Relaxed point defects in SiO2 (C2/m)

Each is one defect in a periodic cell, named by the atoms that it adds and removes. Nearby atoms may have rearranged, and its site needn't be the most stable one. Unless it was free, the lattice is the bulk crystal's, which may come from another functional.

One interstitial Be atom (BeO48Si24), relaxed in r2SCAN with the lattice free:
73
Lattice="10.4251 -0.0067 -0.0192 2.8232 7.5293 8.5693 16.0802 -0.0405 17.1394" pbc="T T T"
O 9.148 1.674 2.353
Si 10.727 1.483 2.637
Si 7.608 1.482 2.804
O 11.066 1.922 4.153
O 7.431 1.906 4.352
Si 10.891 1.533 5.711
O 11.328 -0.004 5.934
Si 7.772 1.526 5.884
O 7.363 -0.01 6.168
O 9.351 1.729 6.16
O 11.831 2.484 6.593
O 6.623 5.074 6.641
O 6.932 2.462 6.873
O 12.137 5.088 6.893
Si 11.91 3.689 7.661
Si 6.702 3.839 7.677
O 15.745 3.706 8.456
O 10.531 3.795 8.469
O 13.132 3.383 8.655
O 7.921 4.119 8.683
Si 14.501 3.616 9.46
Si 9.285 3.815 9.475
O 9.197 2.378 10.206
O 14.426 4.994 10.296
O 14.688 2.372 10.467
O 9.472 4.976 10.576
O 17.187 1.626 10.828
O 11.971 5.728 10.891
O 13.961 7.468 10.981
Si 18.757 1.459 11.182
Si 13.538 5.934 11.243
O 10 7.468 11.184
Si 15.662 1.454 11.346
Si 10.45 5.934 11.406
O 19.021 1.914 12.71
O 13.8 5.549 12.788
O 15.567 1.905 12.894
O 10.354 5.56 12.973
Si 18.925 1.507 14.27
Si 13.705 5.983 14.34
Si 15.832 1.505 14.435
O 19.379 -0.032 14.458
Si 10.617 5.982 14.508
O 15.396 -0.029 14.68
O 17.402 1.695 14.785
O 12.185 5.791 14.863
O 19.902 2.448 15.121
O 14.688 5.063 15.207
O 14.956 2.443 15.395
O 20.164 5.052 15.463
Si 20.09 3.622 16.209
Si 14.879 3.827 16.222
O 21.461 3.34 16.996
O 16.251 4.073 17.019
O 18.849 3.642 17.22
O 13.64 3.74 17.234
Si 22.679 3.608 18.007
Si 17.464 3.752 18.018
O 17.221 2.349 18.771
O 22.452 4.982 18.821
O 22.747 2.368 19.036
O 17.548 4.949 19.097
O 20.023 5.737 19.459
O 22.028 7.45 19.557
Si 21.593 5.915 19.797
O 18.029 7.442 19.767
Si 18.496 5.909 19.962
O 21.86 5.501 21.336
Be 25.329 5.227 21.412
O 18.386 5.504 21.522
Si 21.748 5.956 22.883
Si 18.653 5.959 23.049
O 20.223 5.787 23.391
